Relaxed point defects in CrGeO4 (Cmmm)

Each is one defect in a periodic cell, named by the atoms that it adds and removes. Nearby atoms may have rearranged, and its site needn't be the most stable one. Unless it was free, the lattice is the bulk crystal's, which may come from another functional.

One Cr vacancy (Cr15Ge16O64, net moment 26 μB), relaxed in r2SCAN+U:
95
Lattice="-6.2922 -6.2755 5.7592 6.2922 -6.2755 5.7592 6.2922 6.2755 5.7592" pbc="T T T"
O 0 -1.266 1.657
Cr 0 0 2.705
Cr -3.146 -3.138 2.88
Cr 3.146 -3.138 2.88
O 1.915 0 2.865
Cr 3.146 3.138 2.88
O -3.135 -4.35 4.318
O 3.135 -4.35 4.318
Ge 0 -3.104 4.319
O 3.141 -1.899 4.319
O 0 -1.198 4.284
Ge 3.141 0 4.308
O 3.141 1.899 4.319
O -4.314 -6.276 5.759
O -1.877 -6.276 5.759
Cr 0 -6.276 5.759
O 1.877 -6.276 5.759
O 4.314 -6.276 5.759
O 5.096 -3.176 5.759
Cr -3.141 -3.132 5.759
O -1.205 -3.112 5.759
O 1.205 -3.112 5.759
Cr 3.141 -3.132 5.759
Cr 0 0 5.759
O 1.912 0 5.759
O 4.348 0 5.759
Cr 6.292 0 5.759
Cr 3.141 3.132 5.759
O 5.096 3.176 5.759
O 0 -7.512 7.19
Ge -3.17 -6.276 7.16
Ge 3.17 -6.276 7.16
O 0 -5.039 7.19
O -3.135 -4.35 7.201
O 3.135 -4.35 7.201
Ge 0 -3.104 7.199
Ge 6.292 -3.078 7.199
O 3.141 -1.899 7.199
O 0 -1.198 7.234
O 6.292 -1.218 7.201
Ge 3.141 0 7.21
O 6.292 1.218 7.201
O 3.141 1.899 7.199
Ge 6.292 3.078 7.199
O 6.292 -5.009 7.416
O -1.216 -9.385 8.64
O 1.216 -9.385 8.64
O -1.955 -6.276 8.62
Cr 0 -6.276 8.617
O 1.955 -6.276 8.62
O 4.377 -6.276 8.624
O -1.216 -3.166 8.64
O 1.216 -3.166 8.64
Cr 3.146 -3.138 8.639
O 5.077 -3.11 8.637
O 7.508 -3.11 8.637
O 5.077 3.11 8.637
O 7.508 3.11 8.637
O 1.915 0 8.653
O 4.338 0 8.657
Cr 6.292 0 8.66
O 8.247 0 8.657
Cr 0 0 8.814
O 0 -1.266 9.862
O 6.292 -5.077 10.043
Ge 0 -9.354 10.078
O 3.151 -8.174 10.079
O 0 -7.494 10.076
Ge 3.151 -6.276 10.068
O 0 -5.057 10.076
O 3.151 -4.377 10.079
Ge 0 -3.197 10.078
Ge 6.292 -3.171 10.078
O 3.157 -1.925 10.077
O 9.427 -1.925 10.077
O 6.292 -1.236 10.088
Ge 3.122 0 10.117
Ge 9.462 0 10.117
O 6.292 1.236 10.088
O 1.196 -9.452 11.518
O 1.944 -6.276 11.518
O 4.381 -6.276 11.518
O 5.087 -3.164 11.518
O 7.497 -3.164 11.518
O 1.196 -3.099 11.518
Cr 3.151 -3.143 11.518
O 3.151 -8.174 12.958
Ge 3.151 -6.276 12.969
O 6.292 -5.077 12.994
O 3.151 -4.377 12.958
Ge 6.292 -3.171 12.958
O 3.157 -1.925 12.96
O 9.427 -1.925 12.96
O 4.377 -6.276 14.412
O 6.292 -5.009 15.621
